Relaxed structures from a DFT study of these cases:
- isopropanol adsorbed on amorphous Si3N4 with 4.3 NH2 and 4.3 NH per nm²
- the reaction iPrOH → OiPr* + H* (by O-H scission, opening one of the surface's Si-N bonds; iPrOH = isopropanol) on amorphous Si3N4 with 4.3 NH2 and 4.3 NH per nm²
- the reaction NH2* + iPrOH → OiPr* + NH3 (iPrOH = isopropanol) on amorphous Si3N4 with 4.3 NH2 and 4.3 NH per nm²

They can include metastable forms and reference structures, such as a clean host or a free molecule. Learned potentials proposed many of the starting structures, and made any amorphous part.

A slab (C3H36N46OSi31), relaxed in r2SCAN+rVV10 with the first 39 atoms held:
117
Lattice="10.7284 0 0 0.5929 10.8538 0 0 0 27.5" pbc="T T F"
H 2.188 4.547 6
H 5.754 2.33 6.18
H 10.494 4.26 6.169
H 3.997 7.335 6.398
H 6.981 8.052 6.418
H 3.483 2.948 6.589
H 6.258 10.457 6.727
H 5.228 4.858 6.786
Si 1.007 4.578 6.898
H 1.956 8.568 7.009
H 10.335 1.802 7.178
N 3.734 6.919 7.282
Si 5.192 1.868 7.478
N 3.711 2.662 7.536
N 8.811 6.255 7.483
H 2.967 10.382 7.474
N 5.474 0.144 7.553
H 8.732 0.884 7.606
H 11.187 8.916 7.608
N 0.959 6.191 7.706
Si 7.428 7.49 7.714
N 8.138 0.096 7.828
Si 4.791 5.75 7.882
Si 2.231 7.385 7.867
N 10.335 8.554 8.019
N 1.193 3.546 8.276
Si 10.277 6.88 8.401
N 3.258 10.443 8.433
Si 10.619 2.415 8.501
N 6.178 6.616 8.522
Si 6.696 0.455 8.708
N 6.376 2.136 8.84
Si 2.89 3.427 8.774
Si 9.291 9.658 8.783
Si 8.696 4.95 8.914
N 7.897 8.588 8.904
N 9.094 3.269 8.985
N 3.942 4.813 9.137
N 2.371 7.853 9.543
Si 2.26 0.795 9.617
N 0.537 1.138 9.565
Si 3.484 9.262 9.63
Si 7.496 3.029 9.84
N 9.805 5.959 9.787
N 7.274 4.741 9.892
N 3.079 2.264 10
N 4.977 8.629 10.003
Si 6.637 8.916 10.039
Si 6.422 6.2 10.214
N 7.1 10.529 10.343
N 9.642 10.514 10.319
Si 3.918 5.101 10.817
N 3.419 10.559 10.81
Si 10.52 0.268 10.902
Si 1.96 7.076 11.1
N 7.037 7.586 11.094
N 5.007 6.289 11.237
N 2.292 5.35 11.26
N 7.786 2.462 11.46
Si 10.036 5.747 11.45
Si 8.418 10.331 11.514
Si 3.658 2.451 11.623
N 4.631 3.804 11.618
Si 4.696 7.945 11.619
N 0.957 9.683 11.619
N 10.53 4.115 11.833
N 11.109 7.057 11.763
N 3.028 7.994 12.145
N 4.737 1.267 12.233
N 10.478 1.361 12.272
Si 9.423 2.774 12.281
Si 4.373 10.706 12.263
Si 1.463 4.256 12.366
Si 10.627 8.576 12.429
N 8.947 8.855 12.384
H 5.008 4.097 12.513
N 8.737 6.026 12.522
Si 7.904 7.498 12.547
Si 6.445 1.773 12.553
N 2.226 2.701 12.582
N 5.257 9.279 12.589
Si 2.139 9.368 12.845
N 7.38 0.386 12.894
Si 1.266 1.403 13.226
H 8.57 5.303 13.215
N 2.938 10.836 13.319
H 5.751 9.117 13.461
H 7.873 10.688 13.733
N 6.212 2.784 13.915
N 8.991 3.233 13.898
N 1.633 5.006 13.936
N 0.852 8.816 13.882
H 1.184 5.913 14.01
N 6.966 7.575 14.005
H 6.791 3.597 14.063
H 6.249 6.859 14.112
H 5.271 2.954 14.233
H 3.523 5.322 14.172
H 8.428 2.567 14.414
H 9.831 3.405 14.442
O 4.44 5.348 14.534
H 0.945 8.164 14.647
H 1.329 4.412 14.701
N 0.782 1.851 14.83
H 7.517 7.608 14.853
H 10.712 1.325 15.165
H 1.532 1.729 15.501
H 3.014 7.325 15.596
H 4.72 7.73 15.785
C 4.289 5.617 15.929
C 3.922 7.077 16.15
H 6.415 5.818 16.222
H 3.478 4.986 16.323
H 5.807 4.175 16.461
C 5.583 5.231 16.619
H 3.753 7.289 17.208
H 5.519 5.417 17.692

A slab (C3H36N46OSi31), relaxed in r2SCAN+rVV10 with the first 39 atoms held:
117
Lattice="10.7284 0 0 0.5929 10.8538 0 0 0 27.5" pbc="T T F"
H 2.188 4.547 6
H 5.754 2.33 6.18
H 10.494 4.26 6.169
H 3.997 7.335 6.398
H 6.981 8.052 6.418
H 3.483 2.948 6.589
H 6.258 10.457 6.727
H 5.228 4.858 6.786
Si 1.007 4.578 6.898
H 1.956 8.568 7.009
H 10.335 1.802 7.178
N 3.734 6.919 7.282
Si 5.192 1.868 7.478
N 3.711 2.662 7.536
N 8.811 6.255 7.483
H 2.967 10.382 7.474
N 5.474 0.144 7.553
H 8.732 0.884 7.606
H 11.187 8.916 7.608
N 0.959 6.191 7.706
Si 7.428 7.49 7.714
N 8.138 0.096 7.828
Si 4.791 5.75 7.882
Si 2.231 7.385 7.867
N 10.335 8.554 8.019
N 1.193 3.546 8.276
Si 10.277 6.88 8.401
N 3.258 10.443 8.433
Si 10.619 2.415 8.501
N 6.178 6.616 8.522
Si 6.696 0.455 8.708
N 6.376 2.136 8.84
Si 2.89 3.427 8.774
Si 9.291 9.658 8.783
Si 8.696 4.95 8.914
N 7.897 8.588 8.904
N 9.094 3.269 8.985
N 3.942 4.813 9.137
N 2.371 7.853 9.543
Si 2.26 0.795 9.618
N 0.537 1.139 9.565
Si 3.484 9.262 9.63
Si 7.496 3.03 9.84
N 9.805 5.959 9.787
N 7.274 4.741 9.891
N 3.078 2.264 10
N 4.977 8.629 10.002
Si 6.636 8.916 10.039
Si 6.422 6.201 10.214
N 7.1 10.529 10.343
N 9.642 10.514 10.319
Si 3.918 5.1 10.818
N 3.418 10.559 10.81
Si 10.519 0.269 10.903
Si 1.961 7.076 11.1
N 7.036 7.587 11.094
N 5.007 6.289 11.237
N 2.292 5.35 11.26
N 7.785 2.463 11.461
Si 10.037 5.748 11.45
Si 8.418 10.33 11.513
Si 3.658 2.45 11.623
N 4.63 3.804 11.62
Si 4.697 7.944 11.619
N 0.957 9.684 11.621
N 10.53 4.115 11.835
N 11.109 7.057 11.763
N 3.028 7.995 12.145
N 4.737 1.266 12.231
N 10.477 1.362 12.273
Si 9.422 2.776 12.284
Si 4.373 10.706 12.263
Si 1.464 4.256 12.366
Si 10.628 8.576 12.43
N 8.948 8.855 12.384
H 5.002 4.098 12.517
N 8.737 6.026 12.52
Si 7.904 7.498 12.547
Si 6.444 1.771 12.551
N 2.226 2.701 12.582
N 5.257 9.279 12.589
Si 2.139 9.369 12.846
N 7.379 0.385 12.893
Si 1.265 1.403 13.227
H 8.572 5.304 13.215
N 2.939 10.837 13.32
H 5.754 9.119 13.459
H 7.877 10.688 13.733
N 6.208 2.776 13.917
N 8.986 3.24 13.898
N 1.636 5.008 13.936
N 0.853 8.815 13.883
H 1.192 5.917 14.008
N 6.965 7.574 14.004
H 6.769 3.603 14.058
H 6.245 6.861 14.104
H 5.263 2.93 14.233
H 3.526 5.323 14.162
H 8.409 2.585 14.413
H 9.825 3.402 14.446
O 4.446 5.346 14.517
H 1.33 4.417 14.702
H 0.946 8.166 14.65
N 0.779 1.851 14.831
H 7.516 7.597 14.853
H 10.707 1.327 15.163
H 1.527 1.726 15.503
H 3.054 7.344 15.572
H 4.763 7.731 15.763
C 4.308 5.622 15.912
C 3.959 7.088 16.128
H 6.443 5.773 16.176
H 3.49 5.003 16.313
H 5.795 4.154 16.453
C 5.6 5.218 16.595
H 3.79 7.305 17.185
H 5.553 5.424 17.665

A slab (C3H36N46OSi31), relaxed in r2SCAN+rVV10 with the first 39 atoms held:
117
Lattice="10.7284 0 0 0.5929 10.8538 0 0 0 27.5" pbc="T T F"
H 2.188 4.547 6
H 5.754 2.33 6.18
H 10.494 4.26 6.169
H 3.997 7.335 6.398
H 6.981 8.052 6.418
H 3.483 2.948 6.589
H 6.258 10.457 6.727
H 5.228 4.858 6.786
Si 1.007 4.578 6.898
H 1.956 8.568 7.009
H 10.335 1.802 7.178
N 3.734 6.919 7.282
Si 5.192 1.868 7.478
N 3.711 2.662 7.536
N 8.811 6.255 7.483
H 2.967 10.382 7.474
N 5.474 0.144 7.553
H 8.732 0.884 7.606
H 11.187 8.916 7.608
N 0.959 6.191 7.706
Si 7.428 7.49 7.714
N 8.138 0.096 7.828
Si 4.791 5.75 7.882
Si 2.231 7.385 7.867
N 10.335 8.554 8.019
N 1.193 3.546 8.276
Si 10.277 6.88 8.401
N 3.258 10.443 8.433
Si 10.619 2.415 8.501
N 6.178 6.616 8.522
Si 6.696 0.455 8.708
N 6.376 2.136 8.84
Si 2.89 3.427 8.774
Si 9.291 9.658 8.783
Si 8.696 4.95 8.914
N 7.897 8.588 8.904
N 9.094 3.269 8.985
N 3.942 4.813 9.137
N 2.371 7.853 9.543
Si 2.26 0.796 9.618
N 0.537 1.139 9.566
Si 3.484 9.262 9.63
Si 7.496 3.029 9.84
N 9.805 5.959 9.787
N 7.274 4.741 9.892
N 3.079 2.264 10
N 4.977 8.63 10.002
Si 6.637 8.916 10.039
Si 6.421 6.201 10.213
N 7.1 10.529 10.343
N 9.642 10.514 10.32
Si 3.918 5.101 10.818
N 3.418 10.559 10.81
Si 10.519 0.268 10.902
Si 1.961 7.076 11.1
N 7.037 7.587 11.094
N 5.006 6.29 11.234
N 2.292 5.35 11.261
N 7.785 2.463 11.461
Si 10.038 5.747 11.45
Si 8.418 10.329 11.514
Si 3.659 2.451 11.623
N 4.632 3.805 11.62
Si 4.697 7.944 11.619
N 0.956 9.683 11.621
N 10.53 4.114 11.832
N 11.109 7.057 11.763
N 3.028 7.996 12.144
N 4.738 1.267 12.233
N 10.478 1.361 12.273
Si 9.423 2.774 12.281
Si 4.373 10.706 12.263
Si 1.464 4.256 12.364
Si 10.627 8.575 12.431
N 8.947 8.854 12.387
H 4.999 4.104 12.518
N 8.74 6.027 12.523
Si 7.902 7.496 12.548
Si 6.445 1.773 12.553
N 2.227 2.701 12.581
N 5.255 9.278 12.591
Si 2.139 9.369 12.845
N 7.379 0.385 12.894
Si 1.267 1.404 13.226
H 8.568 5.299 13.211
N 2.937 10.836 13.319
H 5.764 9.122 13.455
H 7.88 10.69 13.736
N 6.212 2.779 13.92
N 8.99 3.233 13.898
N 1.627 5.003 13.938
N 0.854 8.813 13.883
H 1.186 5.914 14.002
N 6.953 7.562 14
H 6.785 3.596 14.064
H 6.219 6.859 14.072
H 5.267 2.946 14.232
H 3.515 5.317 14.232
H 8.424 2.565 14.411
H 9.83 3.396 14.442
O 4.469 5.399 14.474
H 0.957 8.159 14.644
H 1.295 4.411 14.693
N 0.787 1.86 14.83
H 7.494 7.553 14.855
H 10.728 1.324 15.177
H 4.175 7.856 15.397
H 1.544 1.755 15.495
C 4.52 5.771 15.851
H 2.727 6.963 15.884
H 5.586 5.908 16.071
C 3.796 7.09 16.076
H 2.925 4.488 16.533
H 4.527 3.729 16.558
C 3.984 4.658 16.74
H 3.917 7.44 17.104
H 4.087 4.916 17.797

A slab (C3H36N46OSi31), relaxed in r2SCAN+rVV10 with the first 39 atoms held:
117
Lattice="10.7284 0 0 0.5929 10.8538 0 0 0 27.5" pbc="T T F"
H 2.188 4.547 6
H 5.754 2.33 6.18
H 10.494 4.26 6.169
H 3.997 7.335 6.398
H 6.981 8.052 6.418
H 3.483 2.948 6.589
H 6.258 10.457 6.727
H 5.228 4.858 6.786
Si 1.007 4.578 6.898
H 1.956 8.568 7.009
H 10.335 1.802 7.178
N 3.734 6.919 7.282
Si 5.192 1.868 7.478
N 3.711 2.662 7.536
N 8.811 6.255 7.483
H 2.967 10.382 7.474
N 5.474 0.144 7.553
H 8.732 0.884 7.606
H 11.187 8.916 7.608
N 0.959 6.191 7.706
Si 7.428 7.49 7.714
N 8.138 0.096 7.828
Si 4.791 5.75 7.882
Si 2.231 7.385 7.867
N 10.335 8.554 8.019
N 1.193 3.546 8.276
Si 10.277 6.88 8.401
N 3.258 10.443 8.433
Si 10.619 2.415 8.501
N 6.178 6.616 8.522
Si 6.696 0.455 8.708
N 6.376 2.136 8.84
Si 2.89 3.427 8.774
Si 9.291 9.658 8.783
Si 8.696 4.95 8.914
N 7.897 8.588 8.904
N 9.094 3.269 8.985
N 3.942 4.813 9.137
N 2.371 7.853 9.543
Si 2.26 0.795 9.617
N 0.537 1.138 9.564
Si 3.485 9.262 9.63
Si 7.496 3.03 9.839
N 9.805 5.959 9.787
N 7.274 4.741 9.892
N 3.077 2.264 10.001
N 4.977 8.629 10.002
Si 6.637 8.916 10.039
Si 6.422 6.201 10.215
N 7.1 10.529 10.343
N 9.642 10.514 10.319
Si 3.918 5.101 10.817
N 3.419 10.559 10.809
Si 10.52 0.268 10.901
Si 1.96 7.076 11.099
N 7.035 7.588 11.096
N 5.007 6.288 11.239
N 2.292 5.351 11.26
N 7.787 2.462 11.458
Si 10.036 5.749 11.451
Si 8.419 10.329 11.514
Si 3.657 2.45 11.624
N 4.629 3.804 11.617
Si 4.698 7.945 11.619
N 0.957 9.684 11.621
N 10.53 4.116 11.835
N 11.109 7.058 11.762
N 3.029 7.995 12.143
N 4.738 1.266 12.232
N 10.479 1.363 12.27
Si 9.424 2.775 12.28
Si 4.374 10.706 12.263
Si 1.464 4.258 12.368
Si 10.628 8.576 12.431
N 8.949 8.854 12.383
Si 6.447 1.771 12.547
H 5.015 4.092 12.509
N 8.737 6.028 12.523
N 2.226 2.702 12.587
Si 7.901 7.499 12.552
N 5.258 9.279 12.589
Si 2.14 9.368 12.844
N 7.381 0.386 12.894
Si 1.265 1.402 13.227
H 8.568 5.304 13.214
N 2.939 10.837 13.319
H 5.751 9.118 13.462
H 7.868 10.684 13.73
N 6.207 2.784 13.906
N 8.987 3.234 13.896
N 1.633 5.016 13.934
N 0.856 8.812 13.883
H 1.209 5.936 13.989
N 6.971 7.585 14.012
H 6.771 3.606 14.061
H 6.232 6.894 14.134
H 5.263 2.921 14.231
H 3.534 5.348 14.219
H 8.419 2.569 14.41
H 9.823 3.407 14.445
O 4.426 5.464 14.621
H 0.961 8.154 14.64
H 1.301 4.441 14.702
N 0.773 1.839 14.832
H 7.528 7.606 14.857
H 10.682 1.33 15.144
H 1.507 1.68 15.513
H 3.182 3.497 15.866
C 4.214 5.388 16.032
H 3.327 5.989 16.285
H 4.881 3.356 16.355
H 6.326 5.45 16.406
C 3.971 3.95 16.472
H 5.538 7.041 16.45
C 5.425 5.988 16.715
H 3.668 3.907 17.521
H 5.337 5.91 17.8

A slab (C3H36N46OSi31), relaxed in r2SCAN+rVV10 with the first 39 atoms held:
117
Lattice="10.7284 0 0 0.5929 10.8538 0 0 0 27.5" pbc="T T F"
H 2.188 4.547 6
H 5.754 2.33 6.18
H 10.494 4.26 6.169
H 3.997 7.335 6.398
H 6.981 8.052 6.418
H 3.483 2.948 6.589
H 6.258 10.457 6.727
H 5.228 4.858 6.786
Si 1.007 4.578 6.898
H 1.956 8.568 7.009
H 10.335 1.802 7.178
N 3.734 6.919 7.282
Si 5.192 1.868 7.478
N 3.711 2.662 7.536
N 8.811 6.255 7.483
H 2.967 10.382 7.474
N 5.474 0.144 7.553
H 8.732 0.884 7.606
H 11.187 8.916 7.608
N 0.959 6.191 7.706
Si 7.428 7.49 7.714
N 8.138 0.096 7.828
Si 4.791 5.75 7.882
Si 2.231 7.385 7.867
N 10.335 8.554 8.019
N 1.193 3.546 8.276
Si 10.277 6.88 8.401
N 3.258 10.443 8.433
Si 10.619 2.415 8.501
N 6.178 6.616 8.522
Si 6.696 0.455 8.708
N 6.376 2.136 8.84
Si 2.89 3.427 8.774
Si 9.291 9.658 8.783
Si 8.696 4.95 8.914
N 7.897 8.588 8.904
N 9.094 3.269 8.985
N 3.942 4.813 9.137
N 2.371 7.853 9.543
Si 2.261 0.796 9.617
N 0.538 1.138 9.565
Si 3.484 9.262 9.631
Si 7.496 3.03 9.84
N 9.805 5.959 9.787
N 7.274 4.742 9.892
N 3.08 2.264 10
N 4.977 8.631 10.002
Si 6.637 8.916 10.039
Si 6.421 6.2 10.213
N 7.1 10.529 10.343
N 9.641 10.514 10.32
Si 3.918 5.1 10.818
N 3.419 10.559 10.81
Si 10.52 0.267 10.902
Si 1.961 7.076 11.1
N 7.035 7.587 11.095
N 5.006 6.289 11.233
N 2.292 5.351 11.262
N 7.787 2.463 11.46
Si 10.038 5.747 11.451
Si 8.417 10.33 11.514
Si 3.659 2.452 11.623
N 4.632 3.805 11.621
Si 4.697 7.944 11.619
N 0.955 9.682 11.619
N 10.53 4.114 11.834
N 11.109 7.057 11.763
N 3.028 7.997 12.143
N 4.738 1.267 12.234
N 10.479 1.36 12.273
Si 9.424 2.773 12.28
Si 4.373 10.707 12.264
Si 1.464 4.256 12.366
Si 10.626 8.575 12.431
N 8.946 8.854 12.386
H 4.991 4.108 12.521
N 8.74 6.027 12.524
Si 7.901 7.496 12.548
Si 6.445 1.774 12.553
N 2.226 2.701 12.581
N 5.256 9.279 12.59
Si 2.138 9.369 12.843
N 7.379 0.386 12.894
Si 1.267 1.403 13.226
H 8.564 5.299 13.21
N 2.937 10.835 13.318
H 5.762 9.124 13.456
H 7.88 10.692 13.736
N 6.218 2.782 13.919
N 8.993 3.23 13.898
N 1.631 5.004 13.94
N 0.853 8.814 13.881
H 1.201 5.921 14.001
N 6.952 7.56 14.001
H 6.802 3.592 14.061
H 6.219 6.857 14.072
H 5.275 2.967 14.226
H 3.506 5.302 14.242
H 8.435 2.558 14.413
H 9.834 3.398 14.441
O 4.466 5.371 14.465
H 0.957 8.162 14.645
H 1.293 4.418 14.697
N 0.789 1.858 14.831
H 7.493 7.549 14.857
H 10.729 1.323 15.176
H 1.546 1.748 15.495
H 4.21 7.797 15.481
C 4.556 5.696 15.852
H 5.629 5.82 16.046
H 2.771 6.895 15.981
C 3.847 7.009 16.144
H 4.566 3.63 16.492
H 2.971 4.402 16.542
C 4.039 4.558 16.72
H 4.003 7.321 17.178
H 4.176 4.78 17.78

A slab (H28N46Si31), relaxed in r2SCAN+rVV10 with the first 39 atoms held:
105
Lattice="10.7284 0 0 0.5929 10.8538 0 0 0 27.5" pbc="T T F"
H 2.188 4.547 6
H 5.754 2.33 6.18
H 10.494 4.26 6.169
H 3.997 7.335 6.398
H 6.981 8.052 6.418
H 3.483 2.948 6.589
H 6.258 10.457 6.727
H 5.228 4.858 6.786
Si 1.007 4.578 6.898
H 1.956 8.568 7.009
H 10.335 1.802 7.178
N 3.734 6.919 7.282
Si 5.192 1.868 7.478
N 3.711 2.662 7.536
N 8.811 6.255 7.483
H 2.967 10.382 7.474
N 5.474 0.144 7.553
H 8.732 0.884 7.606
H 11.187 8.916 7.608
N 0.959 6.191 7.706
Si 7.428 7.49 7.714
N 8.138 0.096 7.828
Si 4.791 5.75 7.882
Si 2.231 7.385 7.867
N 10.335 8.554 8.019
N 1.193 3.546 8.276
Si 10.277 6.88 8.401
N 3.258 10.443 8.433
Si 10.619 2.415 8.501
N 6.178 6.616 8.522
Si 6.696 0.455 8.708
N 6.376 2.136 8.84
Si 2.89 3.427 8.774
Si 9.291 9.658 8.783
Si 8.696 4.95 8.914
N 7.897 8.588 8.904
N 9.094 3.269 8.985
N 3.942 4.813 9.137
N 2.371 7.853 9.543
Si 2.262 0.795 9.616
N 0.54 1.137 9.56
Si 3.485 9.262 9.629
Si 7.499 3.027 9.839
N 9.795 5.97 9.783
N 7.276 4.74 9.896
N 3.079 2.261 9.997
N 4.979 8.625 9.997
Si 6.638 8.918 10.039
Si 6.423 6.198 10.214
N 7.103 10.531 10.345
N 9.649 10.522 10.317
Si 3.921 5.09 10.826
N 3.427 10.559 10.808
Si 10.531 0.269 10.904
Si 1.964 7.062 11.102
N 7.033 7.589 11.098
N 5.012 6.281 11.248
N 2.297 5.337 11.284
Si 10.029 5.746 11.438
N 7.794 2.453 11.458
Si 8.428 10.338 11.51
Si 3.653 2.447 11.624
N 4.638 3.788 11.599
Si 4.703 7.942 11.611
N 0.963 9.675 11.611
N 10.51 4.11 11.779
N 11.109 7.046 11.761
N 3.036 7.985 12.143
N 4.74 1.268 12.248
N 10.501 1.357 12.274
Si 9.449 2.759 12.268
Si 4.377 10.703 12.267
Si 1.426 4.235 12.367
Si 10.636 8.571 12.422
N 8.958 8.859 12.373
Si 6.455 1.771 12.543
H 5.109 4.004 12.473
N 8.734 6.03 12.518
Si 7.915 7.511 12.541
N 2.218 2.701 12.576
N 5.265 9.275 12.583
Si 2.143 9.357 12.835
N 7.39 0.386 12.901
H 8.517 5.302 13.187
Si 1.3 1.39 13.274
N 2.945 10.81 13.319
H 5.755 9.114 13.456
H 7.864 10.67 13.725
N 6.216 2.888 13.821
N 9.077 3.222 13.909
N 0.861 8.798 13.876
N 1.293 4.83 13.997
N 7.025 7.627 14.032
H 1.036 5.807 14.08
H 7.022 3.363 14.206
H 6.384 6.869 14.234
H 9.847 3.762 14.295
H 8.874 2.446 14.529
H 5.484 2.703 14.49
H 2.097 4.645 14.582
H 0.973 8.114 14.61
H 7.612 7.771 14.844
N 1.01 1.679 14.933
H 0.461 2.461 15.246
H 0.858 0.861 15.503

A slab (C3H33N45OSi31), relaxed in r2SCAN+rVV10 with the first 39 atoms held:
113
Lattice="10.7284 0 0 0.5929 10.8538 0 0 0 27.5" pbc="T T F"
H 2.188 4.547 6
H 5.754 2.33 6.18
H 10.494 4.26 6.169
H 3.997 7.335 6.398
H 6.981 8.052 6.418
H 3.483 2.948 6.589
H 6.258 10.457 6.727
H 5.228 4.858 6.786
Si 1.007 4.578 6.898
H 1.956 8.568 7.009
H 10.335 1.802 7.178
N 3.734 6.919 7.282
Si 5.192 1.868 7.478
N 3.711 2.662 7.536
N 8.811 6.255 7.483
H 2.967 10.382 7.474
N 5.474 0.144 7.553
H 8.732 0.884 7.606
H 11.187 8.916 7.608
N 0.959 6.191 7.706
Si 7.428 7.49 7.714
N 8.138 0.096 7.828
Si 4.791 5.75 7.882
Si 2.231 7.385 7.867
N 10.335 8.554 8.019
N 1.193 3.546 8.276
Si 10.277 6.88 8.401
N 3.258 10.443 8.433
Si 10.619 2.415 8.501
N 6.178 6.616 8.522
Si 6.696 0.455 8.708
N 6.376 2.136 8.84
Si 2.89 3.427 8.774
Si 9.291 9.658 8.783
Si 8.696 4.95 8.914
N 7.897 8.588 8.904
N 9.094 3.269 8.985
N 3.942 4.813 9.137
N 2.371 7.853 9.543
N 0.541 1.13 9.55
Si 2.263 0.796 9.615
Si 3.486 9.261 9.628
Si 7.498 3.029 9.839
N 9.795 5.97 9.785
N 7.274 4.74 9.892
N 3.072 2.265 10.006
N 4.98 8.625 9.997
Si 6.639 8.918 10.039
Si 6.424 6.199 10.215
N 7.102 10.532 10.346
N 9.645 10.517 10.314
Si 3.918 5.093 10.825
N 3.429 10.559 10.807
Si 10.528 0.264 10.889
Si 1.964 7.062 11.101
N 7.033 7.591 11.101
N 5.012 6.282 11.246
N 2.292 5.338 11.272
Si 10.029 5.747 11.441
N 7.791 2.461 11.459
Si 8.426 10.338 11.51
Si 3.646 2.452 11.635
N 4.627 3.794 11.611
Si 4.704 7.943 11.613
N 0.965 9.679 11.609
N 10.516 4.117 11.796
N 11.108 7.05 11.761
N 3.036 7.987 12.142
N 10.492 1.36 12.246
N 4.74 1.274 12.254
Si 9.443 2.769 12.274
Si 4.381 10.707 12.262
Si 1.432 4.249 12.384
Si 10.638 8.574 12.422
N 8.961 8.863 12.373
Si 6.458 1.778 12.545
H 5.104 4.011 12.482
N 8.721 6.023 12.511
Si 7.919 7.512 12.543
N 2.214 2.701 12.603
N 5.259 9.277 12.586
Si 2.146 9.36 12.835
N 7.386 0.387 12.897
Si 1.261 1.377 13.228
H 8.576 5.329 13.234
N 2.943 10.827 13.312
H 5.777 9.122 13.445
H 7.89 10.685 13.734
N 6.234 2.901 13.822
N 9.088 3.185 13.927
N 0.865 8.803 13.873
N 1.347 4.905 13.986
H 1.147 5.897 14.031
N 7.044 7.651 14.04
H 7.064 3.349 14.195
H 9.913 3.624 14.333
H 6.419 6.892 14.28
H 8.897 2.367 14.497
H 5.536 2.696 14.519
H 2.141 4.696 14.575
H 0.966 8.139 14.625
O 0.729 1.645 14.749
H 7.634 7.847 14.839
H 3.138 2.478 15.498
H 1.925 0.331 15.779
C 1.406 1.28 15.952
C 2.426 2.345 16.317
H 1.925 3.298 16.499
H 10.368 0.321 16.712
C 0.348 1.092 17.021
H 10.53 2.025 17.18
H 2.978 2.062 17.217
H 0.803 0.792 17.967
